Relaxed structures: P4/mmm TaRu(101) on Fm-3m PbSe(100)

4 cells of TaRu(101) on 3 of PbSe(100), with [010] along [001]; the film is strained by +1.4% and +1.0% in the plane and −1.2% along its normal. The learned potential PET-MAD placed the film on the substrate, for up to three pairs of terminations. DFT then relaxed up to 6 Å on each side of the interface, with the rest of the substrate held and the rest of the film rigid, and the same atoms of each slab alone.

The interface (24 Pb, 24 Ru, 24 Se and 24 Ta atoms), relaxed in r2SCAN+rVV10:
96
Lattice="4.3452 4.3452 0 -8.6904 4.3452 0 0 0 50.4" pbc="T T F"
Pb -2.178 2.171 7.633
Pb 2.167 2.171 7.633
Se -4.348 4.338 7.613
Se -0.003 4.338 7.613
Pb -2.178 6.516 7.633
Se -4.348 8.683 7.613
Se -2.177 2.169 10.518
Se 2.168 2.169 10.518
Pb -4.349 4.345 10.511
Pb -0.004 4.345 10.511
Pb 4.342 4.345 10.511
Se -2.177 6.514 10.518
Se 0 0 13.72
Pb -2.173 2.173 13.72
Pb 2.173 2.173 13.72
Se -4.345 4.345 13.72
Se 0 4.345 13.72
Pb -2.173 6.518 13.72
Pb 0 0 16.792
Se -2.173 2.173 16.792
Se 2.173 2.173 16.792
Pb -4.345 4.345 16.792
Pb 0 4.345 16.792
Se -2.173 6.518 16.792
Se 0 0 19.865
Pb -2.173 2.173 19.865
Pb 2.173 2.173 19.865
Se -4.345 4.345 19.865
Se 0 4.345 19.865
Pb -2.173 6.518 19.865
Pb 0 0 22.937
Se -2.173 2.173 22.937
Se 2.173 2.173 22.937
Pb -4.345 4.345 22.937
Pb 0 4.345 22.937
Se -2.173 6.518 22.937
Se 0.021 0.03 25.93
Pb -2.183 2.238 25.881
Pb 2.131 2.184 25.907
Se -4.367 4.339 25.914
Se 0.026 4.378 25.896
Pb -2.153 6.641 25.866
Pb 2.257 4.766 28.82
Pb -2.3 4.894 28.84
Pb -5.356 6.007 29.318
Se -4.15 2.546 29.639
Se -0.14 2.894 29.639
Se -7.49 3.796 29.767
Ta -0.435 1.065 31.505
Ta -3.796 4.403 31.542
Ta -1.632 6.611 31.508
Ta 1.707 3.262 31.551
Ru -1.177 3.974 31.671
Ru 1.25 5.892 31.695
Ru -6.477 4.979 31.799
Ru -4.315 7.158 31.867
Ru 0.523 2.264 33.677
Ru -4.863 3.312 33.68
Ru -2.666 5.477 33.747
Ta -2.089 2.717 33.805
Ru 2.739 4.403 33.759
Ta 0.074 4.894 33.812
Ta -7.517 3.819 34.021
Ta -5.335 5.982 34.013
Ta -0.169 0.781 36.016
Ta 2.004 2.951 36.011
Ta -3.383 4.006 35.996
Ta -1.218 6.182 35.995
Ru -0.672 3.463 36.221
Ru -6.042 4.501 36.245
Ru 1.481 5.66 36.203
Ru -3.87 6.674 36.245
Ru 1.017 1.779 38.316
Ta -1.699 2.322 38.316
Ru -4.414 2.865 38.316
Ru 3.19 3.952 38.316
Ta 0.474 4.495 38.316
Ru -2.242 5.038 38.316
Ta -4.957 5.581 38.316
Ta -2.785 7.754 38.316
Ta -0.032 0.658 40.584
Ta 2.141 2.831 40.584
Ru -0.569 3.368 40.55
Ta -3.291 3.917 40.584
Ru -6 4.454 40.55
Ru 1.604 5.54 40.55
Ta -1.118 6.09 40.584
Ru -3.828 6.627 40.55
Ru 1.06 1.733 42.596
Ru -4.372 2.82 42.596
Ru 3.232 3.906 42.596
Ru -2.199 4.992 42.596
Ta -1.656 2.297 42.785
Ta 0.517 4.47 42.785
Ta -4.915 5.556 42.785
Ta -2.742 7.729 42.785

The strained slab of P4/mmm TaRu(101) alone (24 Ru and 24 Ta atoms), relaxed in r2SCAN+rVV10:
48
Lattice="4.3452 4.3452 0 -8.6904 4.3452 0 0 0 25.6" pbc="T T F"
Ta -0.446 1.137 7.189
Ta 1.726 3.31 7.189
Ta -3.705 4.396 7.189
Ta -1.532 6.569 7.189
Ru -3.158 1.671 7.387
Ru -0.985 3.843 7.387
Ru -6.417 4.929 7.387
Ru -4.244 7.102 7.387
Ru 0.631 2.224 9.41
Ta -2.082 2.767 9.414
Ru -4.801 3.311 9.41
Ta -7.513 3.854 9.414
Ru 2.803 4.397 9.41
Ta 0.091 4.94 9.414
Ru -2.628 5.483 9.41
Ta -5.341 6.026 9.414
Ru -3.154 1.662 11.548
Ru -0.981 3.835 11.548
Ru -6.413 4.921 11.548
Ru -4.24 7.093 11.548
Ta -0.406 1.095 11.739
Ta 1.767 3.268 11.739
Ta -3.665 4.354 11.739
Ta -1.492 6.527 11.739
Ru 1.038 1.804 13.91
Ta -1.677 2.347 13.91
Ru -4.393 2.89 13.91
Ru 3.211 3.977 13.91
Ta 0.495 4.52 13.91
Ru -2.221 5.063 13.91
Ta -4.936 5.606 13.91
Ta -2.764 7.779 13.91
Ru -0.548 3.393 16.143
Ru -5.979 4.479 16.143
Ru 1.625 5.566 16.143
Ru -3.807 6.652 16.143
Ta -0.011 0.683 16.177
Ta 2.162 2.856 16.177
Ta -3.269 3.942 16.177
Ta -1.097 6.115 16.177
Ru 1.081 1.759 18.189
Ru -4.351 2.845 18.189
Ru 3.253 3.931 18.189
Ru -2.178 5.017 18.189
Ta -1.635 2.322 18.378
Ta 0.538 4.495 18.378
Ta -4.894 5.581 18.378
Ta -2.721 7.754 18.378
